Relaxed structures: P42/mnm IrO2(100) on P63/mmc V2AlC(0001)

7 cells of IrO2(100) on 13 of V2AlC(0001), with [012] along [5-4-10]; the film is strained by −1.4% and −4.2% in the plane and +3.9% along its normal. The learned potential PET-MAD placed the film on the substrate, for up to three pairs of terminations. DFT then relaxed up to 6 Å on each side of the interface, with the rest of the substrate held and the rest of the film rigid, and the same atoms of each slab alone.

The strained slab of P42/mnm IrO2(100) alone (42 Ir and 84 O atoms), relaxed in r2SCAN+rVV10:
126
Lattice="-1.4399 7.4818 0 -11.5189 -4.9878 0 0 0 26.88" pbc="T T F"
O -11.535 -3.04 6.682
O -6.392 -1.972 6.682
O -10.3 -0.19 6.682
O -5.158 0.878 6.682
O -9.066 2.66 6.682
O -3.924 3.729 6.682
O -2.69 6.579 6.682
Ir -11.516 -4.745 7.598
Ir -10.282 -1.895 7.598
Ir -5.14 -0.826 7.598
Ir -9.048 0.955 7.598
Ir -3.906 2.024 7.598
Ir -7.814 3.805 7.598
Ir -2.671 4.874 7.599
O -10.017 -3.704 8.418
O -8.783 -0.854 8.418
O -3.641 0.215 8.418
O -7.549 1.996 8.418
O -2.406 3.065 8.418
O -6.315 4.846 8.418
O -1.172 5.915 8.418
O -7.39 -3.189 9.184
O -11.298 -1.408 9.184
O -6.156 -0.339 9.184
O -1.013 0.73 9.184
O -10.064 1.443 9.184
O -4.921 2.511 9.184
O -3.687 5.362 9.184
Ir -7.683 -1.366 9.929
Ir -2.541 -0.297 9.929
Ir -11.591 0.415 9.929
Ir -6.449 1.484 9.929
Ir -1.307 2.553 9.93
Ir -10.357 3.266 9.929
Ir -5.215 4.334 9.93
O -9.123 -2.428 10.777
O -3.98 -1.359 10.777
O -7.888 0.422 10.777
O -2.746 1.491 10.777
O -11.796 2.204 10.777
O -6.654 3.272 10.777
O -1.512 4.342 10.777
O -11.689 -2.962 11.437
O -6.547 -1.893 11.437
O -10.455 -0.111 11.437
O -5.312 0.957 11.437
O -9.221 2.739 11.437
O -4.078 3.808 11.437
O -2.844 6.658 11.437
Ir -11.489 -4.746 12.274
Ir -10.255 -1.896 12.274
Ir -5.113 -0.827 12.274
Ir -9.021 0.954 12.274
Ir -3.879 2.023 12.274
Ir -7.787 3.805 12.274
Ir -2.644 4.873 12.274
O -10.067 -3.676 13.128
O -8.833 -0.825 13.128
O -3.691 0.243 13.128
O -7.599 2.025 13.128
O -2.456 3.094 13.128
O -6.365 4.875 13.128
O -1.222 5.944 13.128
O -7.497 -3.141 13.748
O -11.406 -1.36 13.748
O -6.263 -0.291 13.748
O -1.121 0.778 13.748
O -10.171 1.491 13.748
O -5.029 2.559 13.748
O -3.795 5.41 13.748
Ir -7.681 -1.367 14.6
Ir -2.538 -0.298 14.6
Ir -11.589 0.414 14.6
Ir -6.447 1.483 14.6
Ir -1.304 2.552 14.6
Ir -10.355 3.265 14.6
Ir -5.212 4.333 14.6
O -9.11 -2.434 15.446
O -3.967 -1.365 15.446
O -7.875 0.416 15.446
O -2.733 1.485 15.446
O -11.784 2.197 15.446
O -6.641 3.266 15.446
O -1.499 4.335 15.446
O -11.684 -2.969 16.089
O -6.542 -1.9 16.089
O -10.45 -0.119 16.089
O -5.308 0.95 16.089
O -9.216 2.732 16.089
O -4.073 3.8 16.089
O -2.839 6.651 16.089
Ir -11.481 -4.757 16.94
Ir -10.247 -1.907 16.94
Ir -5.105 -0.838 16.94
Ir -9.013 0.944 16.94
Ir -3.87 2.012 16.94
Ir -7.779 3.794 16.94
Ir -2.636 4.863 16.94
O -9.997 -3.714 17.735
O -8.762 -0.864 17.735
O -3.62 0.205 17.735
O -7.528 1.986 17.735
O -2.386 3.055 17.735
O -6.294 4.836 17.735
O -1.152 5.905 17.735
O -7.476 -3.158 18.429
O -11.384 -1.377 18.429
O -6.242 -0.308 18.429
O -1.099 0.761 18.429
O -10.15 1.473 18.429
O -5.008 2.542 18.429
O -3.774 5.392 18.429
Ir -7.723 -1.357 19.28
Ir -2.581 -0.288 19.28
Ir -11.632 0.424 19.28
Ir -6.489 1.493 19.28
Ir -1.347 2.562 19.28
Ir -10.397 3.275 19.28
Ir -5.255 4.343 19.28
O -8.843 -2.562 20.291
O -3.7 -1.494 20.291
O -7.608 0.288 20.291
O -2.466 1.357 20.291
O -11.517 2.069 20.291
O -6.374 3.138 20.291
O -1.232 4.207 20.291
